Relaxed structures: R-3m KErTe2(0001) on P63/mmc WSe2(0001)

4 cells of KErTe2(0001) on 7 of WSe2(0001), with [2-1-10] along [5-4-10]; the film is strained by −1.4% and −1.4% in the plane and +1.4% along its normal. The learned potential PET-MAD placed the film on the substrate, for up to three pairs of terminations. DFT then relaxed up to 6 Å on each side of the interface, with the rest of the substrate held and the rest of the film rigid, and the same atoms of each slab alone.

The interface (12 Er, 12 K, 56 Se, 24 Te and 28 W atoms), relaxed in r2SCAN+rVV10:
132
Lattice="-1.6497 8.5719 0 -6.5986 -5.7146 0 0 0 64" pbc="T T F"
Se -6.592 -1.912 6.97
Se -3.293 -1.912 6.97
Se -4.942 0.946 6.97
Se -1.643 0.946 6.97
Se -6.592 3.803 6.97
Se -3.293 3.803 6.97
Se -1.643 6.66 6.97
W -6.595 -3.817 8.633
W -4.945 -0.959 8.633
W -1.646 -0.959 8.633
W -6.595 1.898 8.633
W -3.296 1.898 8.633
W -4.945 4.755 8.633
W -1.646 4.755 8.633
Se -6.595 -1.912 10.293
Se -3.296 -1.912 10.293
Se -4.945 0.945 10.293
Se -1.646 0.945 10.293
Se -6.595 3.803 10.293
Se -3.296 3.803 10.293
Se -1.646 6.66 10.293
Se -6.599 -3.81 13.61
Se -4.949 -0.952 13.61
Se -1.65 -0.952 13.61
Se -6.599 1.905 13.61
Se -3.299 1.905 13.61
Se -4.949 4.762 13.61
Se -1.65 4.762 13.61
W -6.599 -1.905 15.276
W -3.299 -1.905 15.276
W -4.949 0.952 15.276
W -1.65 0.952 15.276
W -6.599 3.81 15.276
W -3.299 3.81 15.276
W -1.65 6.667 15.276
Se -6.599 -3.81 16.942
Se -4.949 -0.952 16.942
Se -1.65 -0.952 16.942
Se -6.599 1.905 16.942
Se -3.299 1.905 16.942
Se -4.949 4.762 16.942
Se -1.65 4.762 16.942
Se -6.599 -1.905 20.151
Se -3.299 -1.905 20.151
Se -4.949 0.952 20.151
Se -1.65 0.952 20.151
Se -6.599 3.81 20.151
Se -3.299 3.81 20.151
Se -1.65 6.667 20.151
W -6.599 -3.81 21.817
W -4.949 -0.952 21.817
W -1.65 -0.952 21.817
W -6.599 1.905 21.817
W -3.299 1.905 21.817
W -4.949 4.762 21.817
W -1.65 4.762 21.817
Se -6.599 -1.905 23.484
Se -3.299 -1.905 23.484
Se -4.949 0.952 23.484
Se -1.65 0.952 23.484
Se -6.599 3.81 23.484
Se -3.299 3.81 23.484
Se -1.65 6.667 23.484
Se -6.599 -3.819 26.734
Se -4.95 -0.965 26.742
Se -1.65 -0.96 26.739
Se -6.595 1.898 26.736
Se -3.301 1.892 26.73
Se -1.653 4.744 26.736
Se -4.954 4.752 26.738
W -6.6 -1.926 28.409
W -3.298 -1.92 28.408
W -4.944 0.944 28.406
W -1.651 0.953 28.405
W -6.607 3.803 28.41
W -3.309 3.788 28.404
W -1.643 6.652 28.398
Se -6.602 -3.82 30.087
Se -4.949 -0.962 30.073
Se -1.633 -0.954 30.054
Se -6.596 1.896 30.068
Se -3.299 1.893 30.08
Se -4.952 4.745 30.076
Se -1.666 4.744 30.056
K -2.933 -1.769 32.951
K -6.932 -0.215 32.959
Te -1.221 3.015 34.998
Te -5.359 4.412 35.026
Te -2.045 7.371 35.048
Te -4.486 0.23 35.067
Er -5.341 -2.206 36.724
Er -2.867 4.937 36.721
Er -2.026 0.69 36.764
Er -6.165 2.102 36.768
Te -6.16 -4.567 38.483
Te -2.861 -1.71 38.483
Te -6.985 -0.281 38.483
Te -3.686 2.576 38.483
K -4.511 0.194 40.861
K -1.212 3.051 40.861
K -5.336 4.48 40.861
K -2.037 7.337 40.861
Te -5.336 -2.188 43.24
Te -2.036 0.67 43.24
Te -6.161 2.098 43.24
Te -2.861 4.956 43.24
Er -6.162 -4.566 44.97
Er -2.862 -1.709 44.97
Er -6.986 -0.28 44.97
Er -3.687 2.577 44.97
Te -4.511 0.195 46.7
Te -1.211 3.052 46.7
Te -5.336 4.481 46.7
Te -2.036 7.338 46.7
K -5.336 -2.187 49.078
K -2.037 0.67 49.078
K -6.161 2.099 49.078
K -2.861 4.956 49.078
Te -6.161 -4.569 51.458
Te -2.861 -1.711 51.458
Te -6.985 -0.283 51.458
Te -3.686 2.575 51.458
Er -4.505 0.209 53.227
Er -1.215 3.037 53.201
Er -5.339 4.465 53.201
Er -2.03 7.353 53.227
Te -5.348 -2.228 54.972
Te -2.019 0.716 54.982
Te -6.143 2.145 54.982
Te -2.873 4.915 54.972
K -2.855 -1.7 56.998
K -6.979 -0.272 56.998

The strained slab of R-3m KErTe2(0001) alone (12 Er, 12 K and 24 Te atoms), relaxed in r2SCAN+rVV10:
48
Lattice="-1.6497 8.5719 0 -6.5986 -5.7146 0 0 0 38.4" pbc="T T F"
K -2.855 -1.718 7.272
K -6.979 -0.289 7.272
Te -4.485 0.242 9.277
Te -1.219 3.003 9.255
Te -5.343 4.432 9.255
Te -2.011 7.385 9.277
Er -5.332 -2.203 10.969
Er -2.022 0.687 11.015
Er -6.146 2.116 11.015
Er -2.858 4.94 10.969
Te -6.151 -4.566 12.711
Te -2.851 -1.708 12.711
Te -6.976 -0.28 12.711
Te -3.676 2.578 12.711
K -4.501 0.195 15.09
K -1.202 3.053 15.09
K -5.326 4.481 15.09
K -2.027 7.339 15.09
Te -5.326 -2.186 17.469
Te -2.027 0.671 17.469
Te -6.151 2.1 17.469
Te -2.852 4.957 17.469
Er -6.152 -4.565 19.199
Er -2.853 -1.707 19.199
Er -6.977 -0.279 19.199
Er -3.677 2.578 19.199
Te -4.501 0.197 20.929
Te -1.202 3.054 20.929
Te -5.326 4.483 20.929
Te -2.027 7.34 20.929
K -5.326 -2.186 23.307
K -2.027 0.672 23.307
K -6.151 2.1 23.307
K -2.852 4.958 23.307
Te -6.151 -4.567 25.687
Te -2.852 -1.71 25.687
Te -6.976 -0.281 25.687
Te -3.676 2.576 25.687
Er -1.205 3.038 27.43
Er -5.329 4.467 27.43
Er -4.495 0.211 27.455
Er -2.021 7.354 27.455
Te -5.338 -2.227 29.201
Te -2.009 0.718 29.21
Te -6.133 2.147 29.21
Te -2.864 4.917 29.201
K -2.845 -1.698 31.227
K -6.969 -0.27 31.227
